Relaxed structures: P63mc PbI2(0001) [4H polytype] on P-3m1 La2O3(0001)

3 cells of PbI2(0001) on 4 of La2O3(0001), with [01-10] along [11-20]; the film is strained by −0.8% and −0.8% in the plane and +0.8% along its normal. The learned potential PET-MAD placed the film on the substrate, for up to three pairs of terminations. DFT then relaxed up to 6 Å on each side of the interface, with the rest of the substrate held and the rest of the film rigid, and the same atoms of each slab alone.

The interface (24 I, 24 La, 36 O and 12 Pb atoms), relaxed in r2SCAN+rVV10:
96
Lattice="7.8482 0 0 -3.9241 6.7967 0 0 0 60.48" pbc="T T F"
O -0.001 2.262 7.903
O 3.923 2.262 7.903
O -1.963 5.66 7.903
O 1.961 5.66 7.903
La 1.959 1.127 8.531
La 5.883 1.127 8.531
La -0.003 4.525 8.531
La 3.921 4.525 8.531
O 0.003 0.007 10.066
O 3.927 0.007 10.066
O -1.959 3.405 10.066
O 1.965 3.405 10.066
La -0.003 2.263 11.56
La 3.921 2.263 11.56
La -1.965 5.662 11.56
La 1.959 5.662 11.56
O 1.964 1.134 12.233
O 5.888 1.134 12.233
O 0.002 4.532 12.233
O 3.926 4.532 12.233
O 0 2.266 13.999
O 3.924 2.266 13.999
O -1.962 5.664 13.999
O 1.962 5.664 13.999
La 1.962 1.133 14.658
La 5.886 1.133 14.658
La 0 4.531 14.658
La 3.924 4.531 14.658
O 0 0 16.148
O 3.924 0 16.148
O -1.962 3.398 16.148
O 1.962 3.398 16.148
La 0 2.266 17.639
La 3.924 2.266 17.639
La -1.962 5.664 17.639
La 1.962 5.664 17.639
O 1.962 1.133 18.297
O 5.886 1.133 18.297
O 0 4.531 18.297
O 3.924 4.531 18.297
O -0.002 2.266 20.094
O 3.926 2.263 20.073
O -1.959 5.663 20.072
O 1.96 5.665 20.086
La 1.968 1.128 20.739
La 5.88 1.133 20.744
La -0.004 4.536 20.742
La 3.929 4.529 20.738
O 3.911 0.009 22.209
O 1.974 3.402 22.23
O 5.862 3.403 22.215
O -3.898 6.775 22.226
La 0.01 2.266 23.704
La 3.93 2.267 23.733
La 1.968 5.646 23.718
La -1.979 5.673 23.734
O 5.912 1.112 24.286
O 1.966 1.153 24.336
O -0.02 4.533 24.298
O 3.918 4.523 24.356
I 5.109 1.918 27.424
I 1.29 4.128 27.403
I -2.714 6.354 27.408
Pb -0.074 1.874 29.316
Pb 3.839 4.129 29.331
Pb -0.082 6.394 29.293
I 2.51 1.824 31.21
I -1.34 4.128 31.211
I 2.514 6.447 31.208
I 5.154 1.856 34.516
I 1.23 4.121 34.516
I -2.694 6.387 34.516
Pb 2.535 1.857 36.419
Pb -1.389 4.123 36.419
Pb 2.535 6.389 36.419
I -0.08 1.855 38.323
I 3.844 4.12 38.323
I -0.08 6.386 38.323
I 5.158 1.857 41.632
I 1.234 4.122 41.632
I -2.69 6.388 41.632
Pb -0.073 1.856 43.535
Pb 3.851 4.121 43.535
Pb -0.073 6.387 43.535
I 2.54 1.854 45.437
I -1.384 4.12 45.437
I 2.54 6.386 45.437
I 5.159 1.853 48.774
I 1.235 4.119 48.774
I -2.689 6.384 48.774
Pb 2.542 1.856 50.672
Pb -1.382 4.122 50.672
Pb 2.542 6.387 50.672
I -0.074 1.853 52.578
I 3.85 4.118 52.578
I -0.074 6.384 52.578

The strained slab of P63mc PbI2(0001) [4H polytype] alone (24 I and 12 Pb atoms), relaxed in r2SCAN+rVV10:
36
Lattice="7.8482 0 0 -3.9241 6.7967 0 0 0 38.4" pbc="T T F"
I 5.152 1.84 6.597
I 1.228 4.107 6.598
I -2.699 6.374 6.596
Pb -0.078 1.845 8.504
Pb 3.845 4.11 8.503
Pb -0.08 6.376 8.503
I 2.537 1.843 10.404
I -1.387 4.109 10.403
I 2.537 6.373 10.402
I 5.156 1.848 13.742
I 1.232 4.114 13.742
I -2.692 6.379 13.742
Pb 2.536 1.85 15.645
Pb -1.388 4.115 15.645
Pb 2.536 6.381 15.645
I -0.079 1.847 17.549
I 3.845 4.113 17.549
I -0.079 6.378 17.549
I 5.16 1.849 20.858
I 1.236 4.115 20.858
I -2.689 6.38 20.858
Pb -0.071 1.848 22.762
Pb 3.853 4.113 22.762
Pb -0.071 6.379 22.762
I 2.542 1.847 24.664
I -1.383 4.112 24.664
I 2.542 6.378 24.664
I 5.161 1.846 28
I 1.237 4.111 28
I -2.687 6.377 28
Pb 2.544 1.848 29.898
Pb -1.38 4.114 29.898
Pb 2.544 6.38 29.898
I -0.073 1.845 31.804
I 3.851 4.11 31.804
I -0.073 6.376 31.804
